Relaxed structures from a DFT study of interstitial H near the interface of HfO2/SiO2 on Si0.75Ge0.25(001) strained to Si

They can include metastable forms and reference structures, such as a clean host or a free molecule. Learned potentials proposed many of the starting structures, and made any amorphous part.

A periodic cell (Ge22H5Hf33O130Si100, charge +1), relaxed in r2SCAN:
290
Lattice="10.8885 0 0 0 10.8885 0 1.0626 -0.3853 38.1647" pbc="T T T"
O 2.832 2.787 0.107
O 8.303 8.148 0.149
Si 4.047 3.877 0.207
Si 9.472 9.28 0.185
Si 1.587 1.762 0.315
Si 2.002 7.083 0.261
Si 4.072 9.408 0.263
Si 7.199 6.987 0.39
Si 7.497 1.813 0.467
Si 9.135 3.584 0.471
Ge 2.825 0.072 1.525
Si 0.24 8.143 1.48
Si 8.506 0.062 1.62
Si 5.675 2.786 1.595
Si 3.081 5.543 1.606
Ge 5.579 8.188 1.619
Ge 8.296 5.397 1.727
Ge 0.055 2.764 1.752
Si 4.288 1.385 2.919
Ge 1.532 4.273 2.936
Si 9.797 6.808 2.948
Si 1.53 9.519 2.942
Ge 7.005 9.63 2.956
Si 6.909 4.098 3.126
Si 4.335 6.815 3.107
Si 9.749 1.31 3.163
Ge 2.941 2.822 4.275
Ge 8.386 8.171 4.334
Si 5.609 0.065 4.37
Si 8.333 2.723 4.427
Si 0.188 5.527 4.423
Si 2.899 8.196 4.364
Si 0.222 10.797 4.432
Si 5.646 5.475 4.512
Si 1.375 1.58 5.572
Si 4.322 9.512 5.746
Si 6.976 1.372 5.758
Si 4.25 4.114 5.793
Si 9.703 4.13 5.77
Si 7.042 6.831 5.82
Si 1.562 6.852 5.753
Si 9.717 9.513 5.786
H 2.513 1.014 6.535
Ge 8.347 0.005 7.146
Ge 5.609 2.716 7.144
Si 11.042 2.783 7.18
Ge 2.903 5.49 7.167
Si 8.395 5.485 7.181
Ge 11.053 8.131 7.164
Si 5.674 8.177 7.18
Si 3.163 10.727 7.391
Si 9.725 1.365 8.537
Si 1.558 4.104 8.555
Ge 6.993 4.12 8.551
Si 4.318 6.814 8.557
Si 9.724 6.789 8.616
Ge 1.518 9.527 8.589
Si 7.021 9.526 8.579
Si 4.369 1.384 8.671
Si 11.028 0.016 9.941
Si 2.947 2.788 9.926
Si 5.739 0.01 9.992
Ge 8.357 2.702 9.964
Si 11.101 5.436 9.963
Si 5.632 5.466 9.963
Ge 2.973 8.159 9.986
Si 8.368 8.174 9.963
Si 1.556 1.394 11.161
Si 9.702 4.111 11.303
Si 1.561 6.792 11.35
Si 6.986 6.825 11.309
Si 4.377 9.559 11.317
Si 7.028 1.345 11.439
Si 4.313 4.11 11.379
Si 9.695 9.538 11.376
Ge 2.961 0.103 12.534
Ge 11.053 2.655 12.569
Si 2.979 5.525 12.728
Ge 8.333 5.469 12.716
Si 11.099 8.172 12.7
Si 8.348 -0.032 12.835
Si 5.665 2.726 12.787
Ge 5.684 8.182 12.774
Ge 1.562 4.065 13.907
Si 1.648 9.586 13.894
Si 4.292 1.325 14.102
Si 9.777 1.312 14.096
Si 9.745 6.842 14.098
Si 6.985 4.096 14.187
Si 4.237 6.903 14.208
Ge 7.034 9.515 14.376
Si 0.549 0.164 15.325
Si 2.643 2.497 15.256
Si 8.712 2.959 15.349
Si 10.921 5.208 15.259
Si 3.256 8.759 15.379
Si 5.053 10.41 15.428
Si 5.835 5.749 15.474
Si 8.255 7.824 15.65
O 1.579 1.36 15.754
O 9.818 4.096 15.81
O 7.064 6.741 15.894
H 0.809 5.821 16.355
O 3.063 3.306 16.591
O 8.174 2.177 16.674
O 11.186 10.226 16.719
H 5.296 -0.043 16.832
O 2.467 8.632 16.837
O 5.101 5.41 16.884
O 8.903 8.068 17.135
Si 1.271 9.347 17.704
O 6.473 3.551 18.028
Si 2.589 3.371 18.142
Si 7.85 2.709 18.176
O 1.063 3.964 18.238
O 10.028 5.894 18.157
Si 5.311 4.646 18.291
Si 9.784 7.48 18.382
O 11.217 8.231 18.394
O 2.681 1.887 18.744
O 9.222 3.455 18.657
O 3.825 4.209 18.806
Si 10.498 4.478 18.823
O 1.962 10.255 18.844
O 7.424 1.499 19.129
O 5.952 5.569 19.452
Si 2.064 0.747 19.696
O 8.994 7.721 19.799
O 0.561 1.267 20.048
O 6.659 10.061 20.139
Si 7.522 0.536 20.415
O 10.725 4.731 20.387
O 9.121 0.254 20.582
O 2.928 0.559 21.039
Si 6.386 5.182 20.971
Si 10.38 1.024 21.213
O 7.829 4.52 21.231
Si 9.19 7.983 21.395
Hf 5.992 8.794 21.478
O 5.28 4.148 21.591
O 6.383 6.655 21.669
O 10.366 8.945 21.734
O 7.072 1.199 21.808
O 3.246 5.745 21.818
Hf 9.709 4.454 21.998
O 4.141 8.219 22.034
O 10.022 2.409 22.054
O 9.316 6.572 22.245
O 7.853 8.568 22.219
O 2.849 3.128 22.321
Si 3.884 4.353 22.349
O 1.542 7.685 22.305
O 11.03 0.27 22.493
Si 3.006 7.173 22.525
O 5.38 10.272 22.736
Hf 3.145 1.023 22.953
O 11.287 4.806 23.303
Hf 0.687 9.222 23.28
O 2.576 9.943 23.447
Hf 7.575 6.631 23.498
Hf 6.572 0.839 23.697
O 4.899 1.951 23.744
O 1.582 1.802 23.889
O 3.834 4.589 24.006
O 6.464 5 23.974
Hf 10.427 1.527 24.115
O 8.854 4.853 24.107
O 8.401 1.973 24.163
O 3.339 7.196 24.201
O 5.872 7.608 24.196
Hf 1.84 3.817 24.329
Hf 4.429 9.183 24.285
O 11.456 7.816 24.814
Hf 10.424 6.021 24.891
O 8.726 7.444 24.947
O 10.628 10.589 24.889
O 6.211 10.136 25.049
Hf 5.031 5.913 25.138
O 3.707 0.328 25.21
Hf 7.496 3.596 25.168
O 10.991 3.064 25.412
O 1.373 5.468 25.624
O 6.575 1.66 25.706
Hf 4.535 2.191 25.879
O 2.708 2.999 26.054
O 5.58 4.002 26.085
Hf 2.147 7.306 26.164
O 3.707 8.762 26.186
O 6.692 6.26 26.477
O 3.752 6.013 26.663
O 8.594 9.757 26.678
O 9.781 5.981 26.765
Hf 6.81 -0.259 26.913
Hf 8.289 7.575 26.94
Hf 10.512 10.409 26.942
O 1.445 0.765 27.005
O 1.27 9.107 27.022
O 7.987 3.744 27.062
Hf 3.01 10.464 27.055
O 9.914 1.441 27.185
Hf 0.928 2.704 27.307
O 4.68 0.878 27.508
O 6.488 8.799 27.711
Hf 6.499 4.903 28.044
O 1.931 6.888 28.225
O 9.964 7.931 28.176
O 7.257 1.117 28.348
O 10.38 3.899 28.359
Hf 8.866 2.481 28.529
O 2.23 3.776 28.474
O 4.893 3.652 28.605
Hf 3.367 5.458 28.643
O 8.013 6.157 28.704
Hf 9.945 5.841 28.902
O 5.213 6.373 29.002
O 2.759 9.705 29.016
O 10.608 10.321 29.028
Hf 0.824 8.499 29.127
Hf 5.586 1.866 29.352
O 0.912 1.852 29.505
Hf 5.757 8.312 29.539
O 7.286 3.454 29.556
O 5.396 10.464 29.809
O 3.719 1.491 30.054
O 11.055 6.926 30.272
O 9.263 1.866 30.429
Hf 2.346 2.953 30.35
O 2.893 5.1 30.534
O 7.373 8.191 30.521
Hf 10.887 0.476 30.735
Hf 3.593 10.345 30.666
O 9.523 4.65 30.893
O 4.391 8.452 31.041
O 0.913 9.349 31.038
O 5.842 2.485 31.392
Hf 7.916 3.227 31.541
O 1.936 0.844 31.758
O 1.044 3.676 31.805
Si 10.564 4.49 32.106
Si 7.697 8.394 32.089
O 3.49 3.367 32.224
O 7.063 4.913 32.226
Hf 11.149 7.854 32.281
O 9.87 0.077 32.431
O 2.378 7.199 32.411
O 9.157 7.834 32.366
O 7.445 9.941 32.463
Hf 2.499 5.171 32.6
Si 4.821 2.587 32.661
O 7.797 1.697 32.794
O 11.219 5.8 32.777
O 6.486 7.578 32.905
O 3.205 9.825 32.855
Si 8.396 0.232 33.069
Si 2.739 0.463 33.14
O 4.251 1.11 33.055
O 4.71 5.928 33.092
Hf 4.043 7.939 33.098
O 9.747 3.572 33.212
Si 6.359 5.925 33.233
O 5.43 3.311 33.996
O 11.193 8.705 34.083
O 1.915 0.769 34.463
O 2.418 5.173 34.571
O 8.252 0.046 34.697
O 7.17 5.827 34.653
Si 9.965 3.422 34.864
O 3.402 7.594 34.967
O 11.492 2.876 35.218
O 8.78 2.492 35.423
O 9.623 4.898 35.421
O 9.248 7.457 35.403
O 3.476 2.534 35.495
Si 5.102 2.786 35.514
Si 10.749 8.122 35.506
Si 1.942 1.955 35.571
Si 8.475 6.047 35.599
Si 2.425 6.431 35.577
Si 7.792 1.225 35.695
O 6.18 1.555 35.667
O 11.811 6.965 35.895
O 5.438 3.781 36.774
O 10.8 9.204 36.761
O 1.845 1.268 37.044
O 2.847 5.861 37.054
O 7.861 5.976 37.11
O 8.107 0.757 37.208
H 5.804 9.605 37.237
H 10.719 3.647 37.333
O 4.005 7.946 37.949

A periodic cell (Ge22H5Hf33O130Si100, charge +1), relaxed in r2SCAN:
290
Lattice="10.8885 0 0 0 10.8885 0 1.0626 -0.3853 38.1647" pbc="T T T"
O 2.833 2.79 0.079
O 8.361 8.101 0.14
Si 4.039 3.888 0.189
Si 9.472 9.285 0.186
Si 4.087 9.384 0.248
Si 1.585 1.772 0.294
Si 2.002 7.068 0.261
Si 7.512 1.813 0.448
Si 7.213 6.993 0.4
Si 9.151 3.585 0.456
Ge 2.826 0.056 1.499
Si 0.26 8.166 1.503
Si 5.691 2.799 1.571
Si 3.065 5.526 1.63
Si 8.485 0.065 1.655
Ge 8.305 5.383 1.745
Ge 5.605 8.228 1.668
Ge 0.06 2.77 1.76
Si 4.267 1.417 2.833
Si 9.79 6.83 2.932
Ge 1.526 4.257 2.962
Si 1.544 9.532 2.969
Ge 6.971 9.694 3.032
Si 6.922 4.078 3.139
Si 4.35 6.801 3.098
Si 9.78 1.294 3.166
Ge 2.913 2.767 4.315
Si 8.373 2.709 4.427
Si 0.17 5.53 4.448
Si 2.92 8.173 4.364
Ge 8.382 8.198 4.388
Si 0.276 -0.043 4.469
Si 5.66 5.465 4.516
Si 5.366 0.274 4.652
H 4.413 1.191 5.47
Si 1.63 1.355 5.786
Si 7.08 1.367 5.81
Si 4.29 4.063 5.769
Si 9.753 4.079 5.788
Si 1.588 6.825 5.753
Si 7.066 6.799 5.834
Si 4.275 9.44 5.827
Si 9.79 9.5 5.786
Si 2.983 0.002 7.181
Ge 8.421 -0.028 7.177
Si 0.245 2.711 7.163
Ge 5.67 2.711 7.179
Ge 2.935 5.441 7.168
Si 8.434 5.451 7.194
Ge 0.221 8.127 7.197
Si 5.686 8.137 7.2
Si 4.322 1.346 8.582
Si 9.774 1.364 8.551
Si 1.564 4.084 8.558
Ge 7.013 4.128 8.577
Si 4.329 6.785 8.569
Si 9.746 6.785 8.61
Si 7.029 9.515 8.573
Ge 1.579 9.569 8.573
Si 2.972 2.768 9.91
Si 5.71 0.012 9.95
Si 11.048 -0.01 9.956
Ge 8.377 2.69 9.973
Si 11.115 5.431 9.966
Si 5.645 5.459 9.993
Ge 2.976 8.161 9.975
Si 8.379 8.167 9.963
Si 1.583 1.378 11.154
Si 9.725 4.097 11.303
Si 1.58 6.788 11.342
Si 7.007 6.819 11.317
Si 4.396 9.541 11.302
Si 7.02 1.324 11.414
Si 4.324 4.084 11.381
Si 9.705 9.525 11.38
Ge 2.982 0.085 12.537
Ge 11.08 2.642 12.572
Si 2.99 5.512 12.724
Ge 8.352 5.454 12.724
Si 11.112 8.159 12.703
Si 8.347 -0.042 12.826
Si 5.679 2.708 12.789
Ge 5.702 8.179 12.779
Ge 1.576 4.06 13.909
Si 1.66 9.575 13.893
Si 4.305 1.311 14.106
Si 9.784 1.301 14.083
Si 9.76 6.831 14.102
Si 6.998 4.082 14.186
Si 4.247 6.895 14.201
Ge 7.043 9.512 14.38
Si 0.556 0.153 15.322
Si 2.651 2.486 15.257
Si 8.726 2.946 15.35
Si 10.935 5.196 15.267
Si 3.264 8.748 15.382
Si 5.064 10.4 15.439
Si 5.845 5.741 15.471
Si 8.264 7.815 15.651
O 1.581 1.353 15.752
O 9.833 4.08 15.814
O 7.075 6.729 15.894
H 0.821 5.807 16.366
O 3.071 3.293 16.594
O 8.189 2.165 16.677
O 11.194 10.215 16.717
H 5.304 -0.059 16.846
O 2.475 8.621 16.842
O 5.104 5.406 16.88
O 8.909 8.061 17.137
Si 1.277 9.338 17.704
O 6.486 3.554 18.015
Si 2.596 3.363 18.143
Si 7.858 2.704 18.173
O 1.072 3.959 18.243
O 10.033 5.886 18.158
Si 5.318 4.64 18.284
Si 9.789 7.473 18.382
O 11.223 8.223 18.396
O 2.686 1.88 18.748
O 9.23 3.447 18.661
O 3.835 4.2 18.805
Si 10.505 4.471 18.824
O 1.964 10.248 18.846
O 7.419 1.502 19.132
O 5.956 5.563 19.448
Si 2.064 0.741 19.696
O 8.997 7.715 19.798
O 0.561 1.263 20.046
O 6.656 10.061 20.138
Si 7.52 0.536 20.414
O 10.727 4.729 20.389
O 9.119 0.255 20.579
O 2.925 0.554 21.042
Si 6.383 5.18 20.969
Si 10.379 1.024 21.21
O 7.826 4.521 21.234
Si 9.189 7.982 21.393
Hf 5.988 8.794 21.476
O 5.276 4.148 21.59
O 6.377 6.654 21.666
O 10.361 8.948 21.734
O 7.071 1.198 21.808
O 3.242 5.746 21.817
Hf 9.707 4.454 21.996
O 4.136 8.22 22.032
O 10.02 2.409 22.052
O 9.315 6.573 22.246
O 7.849 8.566 22.215
O 2.844 3.128 22.32
Si 3.879 4.354 22.347
O 1.538 7.686 22.304
O 11.029 0.271 22.492
Si 3.002 7.174 22.523
O 5.378 10.271 22.735
Hf 3.14 1.024 22.953
O 11.283 4.808 23.303
Hf 0.683 9.224 23.278
O 2.572 9.943 23.447
Hf 7.57 6.631 23.494
Hf 6.568 0.84 23.696
O 4.895 1.953 23.741
O 1.577 1.805 23.889
O 3.829 4.589 24.005
O 6.458 5.001 23.973
Hf 10.422 1.53 24.112
O 8.849 4.855 24.106
O 8.396 1.975 24.161
O 3.334 7.197 24.199
O 5.867 7.61 24.192
Hf 1.834 3.82 24.328
Hf 4.425 9.184 24.282
O 11.45 7.819 24.813
Hf 10.418 6.024 24.889
O 8.719 7.446 24.944
O 10.621 10.592 24.887
O 6.204 10.139 25.05
Hf 5.025 5.916 25.135
O 3.7 0.333 25.208
Hf 7.49 3.598 25.165
O 10.984 3.066 25.41
O 1.367 5.471 25.624
O 6.569 1.663 25.704
Hf 4.529 2.196 25.875
O 2.702 3.003 26.055
O 5.575 4.006 26.084
Hf 2.141 7.31 26.162
O 3.7 8.765 26.183
O 6.684 6.267 26.475
O 3.746 6.016 26.662
O 8.587 9.762 26.676
O 9.775 5.986 26.763
Hf 6.804 -0.254 26.913
Hf 8.282 7.58 26.936
Hf 10.505 10.413 26.938
O 1.438 0.769 27.003
O 1.264 9.112 27.02
O 7.981 3.75 27.059
Hf 3.003 10.469 27.052
O 9.906 1.446 27.184
Hf 0.921 2.709 27.305
O 4.673 0.884 27.506
O 6.48 8.805 27.711
Hf 6.492 4.91 28.04
O 1.923 6.892 28.223
O 9.958 7.936 28.173
O 7.249 1.124 28.347
O 10.373 3.905 28.357
Hf 8.858 2.488 28.525
O 2.222 3.781 28.473
O 4.885 3.66 28.603
Hf 3.36 5.462 28.64
O 8.006 6.163 28.7
Hf 9.938 5.848 28.898
O 5.204 6.379 29.001
O 2.753 9.709 29.014
O 10.6 10.326 29.025
Hf 0.817 8.505 29.125
Hf 5.577 1.873 29.347
O 0.903 1.859 29.501
Hf 5.746 8.317 29.537
O 7.278 3.462 29.553
O 5.387 10.471 29.807
O 3.71 1.499 30.052
Hf 2.335 2.959 30.349
O 11.046 6.934 30.271
O 9.255 1.875 30.427
O 2.884 5.107 30.532
O 7.361 8.191 30.519
Hf 10.877 0.483 30.73
Hf 3.584 10.352 30.664
O 9.512 4.66 30.889
O 4.383 8.46 31.044
O 0.905 9.357 31.036
O 5.832 2.496 31.386
Hf 7.905 3.238 31.536
O 1.927 0.853 31.751
O 1.032 3.685 31.804
Si 10.553 4.502 32.104
Si 7.686 8.401 32.086
O 3.478 3.374 32.224
O 7.055 4.924 32.23
Hf 11.138 7.864 32.279
O 9.859 0.083 32.426
O 2.367 7.209 32.411
O 9.146 7.844 32.365
O 7.433 9.951 32.452
Hf 2.488 5.18 32.596
Si 4.811 2.594 32.654
O 7.788 1.707 32.787
O 11.208 5.811 32.774
O 6.476 7.588 32.908
O 3.192 9.834 32.856
O 4.242 1.116 33.047
Si 8.384 0.241 33.059
Si 2.729 0.472 33.135
O 4.699 5.938 33.093
Hf 4.031 7.948 33.1
O 9.733 3.59 33.211
Si 6.348 5.935 33.235
O 5.425 3.316 33.988
O 11.178 8.715 34.083
O 1.901 0.787 34.453
O 2.402 5.182 34.568
O 8.236 0.053 34.687
O 7.152 5.839 34.66
Si 9.95 3.437 34.862
O 3.389 7.6 34.97
O 11.48 2.895 35.21
O 8.772 2.499 35.419
O 9.601 4.908 35.43
O 9.232 7.47 35.406
O 3.467 2.548 35.481
Si 5.094 2.798 35.505
Si 10.735 8.133 35.506
Si 1.931 1.974 35.558
Si 8.457 6.061 35.605
Si 2.409 6.438 35.577
Si 7.785 1.23 35.689
O 6.173 1.569 35.672
O 11.797 6.977 35.896
O 5.426 3.804 36.758
O 10.788 9.218 36.762
O 1.833 1.287 37.031
O 2.822 5.856 37.054
O 7.843 6 37.121
O 8.113 0.751 37.196
H 5.817 9.563 37.213
H 10.735 3.673 37.327
O 4.037 7.902 37.947

A periodic cell (Ge22H5Hf33O130Si100, net moment 1 μB), relaxed in r2SCAN:
290
Lattice="10.8885 0 0 0 10.8885 0 1.0626 -0.3853 38.1647" pbc="T T T"
O 2.836 2.759 0.077
O 8.315 8.127 0.124
Si 4.045 3.852 0.223
Si 9.476 9.266 0.197
Si 1.585 1.746 0.328
Si 2.002 7.063 0.286
Si 4.066 9.394 0.281
Si 7.201 6.98 0.4
Si 7.491 1.798 0.486
Si 9.128 3.57 0.483
Ge 2.819 0.056 1.546
Si 0.242 8.133 1.498
Si 8.512 0.047 1.625
Si 5.665 2.76 1.619
Si 3.072 5.508 1.623
Ge 5.586 8.183 1.628
Ge 8.291 5.385 1.736
Ge 0.057 2.761 1.76
Si 4.273 1.371 2.956
Ge 1.546 4.233 2.976
Si 9.798 6.79 2.959
Si 1.516 9.515 2.969
Ge 7.017 9.623 2.963
Si 6.907 4.083 3.138
Si 4.337 6.794 3.101
Si 9.754 1.297 3.166
Ge 2.894 2.753 4.347
Ge 8.389 8.159 4.341
Si 5.604 0.026 4.382
Si 8.334 2.705 4.435
Si 0.191 5.51 4.432
Si 2.906 8.174 4.356
Si 5.641 5.46 4.52
Si 0.232 10.83 4.458
Si 1.525 1.389 5.776
Si 6.963 1.361 5.766
Si 4.245 4.092 5.792
Si 9.73 4.093 5.778
Si 1.562 6.847 5.754
Si 7.047 6.815 5.821
Si 4.309 9.48 5.751
Si 9.726 9.513 5.774
H 3.889 1.112 6.063
Ge 8.353 0.002 7.143
Si 3.086 0.137 7.064
Ge 5.62 2.729 7.171
Si 11.077 2.738 7.173
Ge 2.903 5.481 7.164
Si 8.429 5.484 7.171
Ge 0.199 8.169 7.165
Si 5.67 8.165 7.172
Si 9.725 1.374 8.537
Ge 7.012 4.145 8.546
Ge 1.593 9.611 8.52
Si 4.321 1.392 8.645
Si 1.543 4.105 8.553
Si 4.316 6.815 8.551
Si 9.739 6.818 8.6
Si 7.005 9.535 8.566
Si 11.041 0.01 9.911
Si 2.945 2.804 9.924
Ge 2.976 8.199 9.945
Si 8.364 8.191 9.947
Si 5.706 0.029 9.963
Ge 8.358 2.715 9.959
Si 5.634 5.476 9.956
Si 11.102 5.458 9.952
Si 1.552 1.401 11.145
Si 9.709 4.123 11.293
Si 1.567 6.825 11.322
Si 6.989 6.838 11.297
Si 4.379 9.565 11.305
Si 7.013 1.353 11.413
Si 4.312 4.123 11.371
Si 9.698 9.551 11.357
Ge 2.96 0.111 12.52
Ge 11.06 2.668 12.559
Ge 8.337 5.481 12.702
Si 2.981 5.55 12.709
Si 11.098 8.187 12.686
Si 8.345 -0.017 12.811
Si 5.662 2.736 12.774
Ge 5.687 8.193 12.765
Ge 1.566 4.086 13.893
Si 1.646 9.6 13.887
Si 4.288 1.336 14.088
Si 9.772 1.327 14.079
Si 9.745 6.856 14.086
Si 6.986 4.108 14.17
Si 4.238 6.916 14.2
Ge 7.035 9.532 14.363
Si 2.642 2.511 15.241
Si 10.92 5.22 15.245
Si 0.547 0.181 15.312
Si 8.712 2.975 15.333
Si 3.257 8.774 15.366
Si 5.053 10.423 15.416
Si 5.84 5.76 15.46
Si 8.253 7.838 15.636
O 1.57 1.383 15.752
O 9.819 4.108 15.812
O 7.064 6.754 15.898
H 0.799 5.83 16.352
O 3.067 3.309 16.588
O 8.171 2.2 16.668
O 11.188 10.249 16.717
H 5.291 -0.032 16.823
O 2.47 8.646 16.835
O 5.118 5.407 16.879
O 8.899 8.076 17.132
Si 1.272 9.362 17.69
Si 2.593 3.38 18.132
O 6.47 3.545 18.066
Si 7.857 2.714 18.17
O 1.067 3.973 18.241
O 10.03 5.907 18.169
Si 5.312 4.652 18.286
Si 9.785 7.496 18.371
O 11.216 8.249 18.391
O 9.225 3.464 18.663
O 2.684 1.901 18.752
O 3.824 4.222 18.804
Si 10.501 4.486 18.816
O 1.961 10.263 18.844
O 7.455 1.49 19.122
O 5.947 5.579 19.454
Si 2.064 0.755 19.69
O 9 7.735 19.8
O 0.561 1.274 20.051
O 6.664 10.066 20.143
Si 7.529 0.541 20.414
O 10.728 4.73 20.388
O 9.124 0.25 20.606
O 2.925 0.565 21.039
Si 6.385 5.184 20.966
Si 10.387 1.027 21.218
O 7.828 4.525 21.236
Si 9.192 7.986 21.394
Hf 5.995 8.794 21.473
O 5.281 4.151 21.593
O 6.382 6.655 21.674
O 7.068 1.209 21.803
O 3.247 5.749 21.822
O 10.362 8.949 21.752
Hf 9.713 4.457 21.992
O 4.145 8.222 22.042
O 10.027 2.41 22.063
O 9.318 6.574 22.244
O 7.852 8.567 22.221
O 2.848 3.133 22.325
Si 3.885 4.357 22.349
O 1.545 7.689 22.31
O 11.045 0.275 22.497
Si 3.009 7.176 22.529
O 5.388 10.27 22.735
Hf 3.144 1.025 22.949
O 11.288 4.807 23.307
Hf 0.69 9.226 23.287
Hf 7.577 6.629 23.497
O 2.582 9.946 23.45
Hf 6.574 0.842 23.693
O 4.898 1.95 23.743
O 1.587 1.806 23.895
O 3.836 4.591 24.007
O 6.466 4.999 23.977
Hf 10.431 1.531 24.119
O 8.855 4.855 24.111
O 8.404 1.972 24.164
O 3.342 7.198 24.205
O 5.875 7.607 24.203
Hf 1.842 3.82 24.333
Hf 4.434 9.185 24.285
O 11.458 7.818 24.82
Hf 10.425 6.023 24.894
O 8.727 7.444 24.949
O 10.63 10.591 24.892
O 6.216 10.138 25.049
Hf 5.034 5.913 25.142
O 3.712 0.327 25.216
Hf 7.498 3.597 25.171
O 10.994 3.065 25.417
O 1.375 5.47 25.627
O 6.576 1.661 25.704
Hf 4.537 2.188 25.88
O 2.712 3.001 26.057
O 5.583 4.001 26.087
Hf 2.152 7.306 26.168
O 3.711 8.762 26.188
O 6.696 6.259 26.48
O 3.755 6.012 26.665
O 8.597 9.757 26.681
O 9.784 5.982 26.768
Hf 6.813 -0.257 26.914
Hf 8.293 7.574 26.943
Hf 10.516 10.408 26.947
O 1.45 0.763 27.005
O 1.275 9.108 27.026
O 7.991 3.744 27.063
Hf 3.014 10.462 27.062
O 9.918 1.44 27.188
Hf 0.933 2.703 27.314
O 4.686 0.877 27.51
O 6.488 8.803 27.712
Hf 6.504 4.902 28.049
O 1.94 6.891 28.228
O 9.967 7.932 28.179
O 7.261 1.119 28.348
O 10.384 3.9 28.358
Hf 8.871 2.481 28.534
O 2.234 3.777 28.475
O 4.898 3.654 28.608
Hf 3.373 5.457 28.649
O 8.016 6.159 28.706
Hf 9.948 5.84 28.909
O 5.218 6.374 29.004
O 2.764 9.708 29.023
O 10.613 10.321 29.029
Hf 0.827 8.498 29.134
Hf 5.592 1.866 29.36
O 0.916 1.853 29.501
Hf 5.758 8.314 29.543
O 7.292 3.455 29.559
O 5.404 10.471 29.816
O 3.722 1.493 30.05
O 11.063 6.921 30.27
O 9.27 1.866 30.429
Hf 2.349 2.954 30.355
O 2.898 5.097 30.535
O 7.374 8.189 30.52
Hf 10.892 0.475 30.74
Hf 3.601 10.349 30.675
O 9.528 4.652 30.89
O 4.394 8.455 31.042
O 0.91 9.347 31.042
O 5.842 2.49 31.393
Hf 7.92 3.228 31.55
O 1.938 0.842 31.754
O 1.045 3.673 31.806
Si 10.566 4.488 32.109
Si 7.701 8.388 32.09
O 3.491 3.364 32.224
O 7.063 4.913 32.223
Hf 11.154 7.853 32.295
O 9.872 0.077 32.43
O 2.382 7.196 32.412
O 9.161 7.825 32.356
O 7.452 9.936 32.462
Hf 2.503 5.168 32.612
Si 4.822 2.586 32.667
O 7.796 1.689 32.782
O 11.223 5.797 32.777
O 6.488 7.575 32.905
O 3.202 9.822 32.852
O 4.252 1.101 33.036
Si 8.398 0.229 33.074
Si 2.738 0.46 33.143
O 4.712 5.927 33.089
Hf 4.043 7.935 33.111
O 9.742 3.57 33.206
Si 6.361 5.922 33.238
O 5.429 3.306 34
O 11.186 8.707 34.085
O 1.912 0.765 34.46
O 2.428 5.171 34.573
O 8.252 0.044 34.697
O 7.171 5.822 34.652
Si 9.963 3.417 34.868
O 3.402 7.588 34.967
O 11.491 2.869 35.204
O 8.772 2.487 35.407
O 9.623 4.896 35.409
O 9.246 7.452 35.39
O 3.473 2.527 35.477
Si 5.101 2.779 35.525
Si 10.745 8.12 35.515
Si 1.941 1.947 35.58
Si 8.475 6.043 35.608
Si 2.426 6.425 35.592
Si 7.789 1.219 35.704
O 6.176 1.542 35.652
O 11.806 6.953 35.873
O 5.441 3.767 36.78
O 10.808 9.194 36.764
O 1.844 1.258 37.043
O 2.838 5.855 37.062
O 7.862 5.968 37.111
O 8.105 0.758 37.21
H 5.784 9.59 37.245
H 10.687 3.622 37.33
O 4.012 7.917 37.959
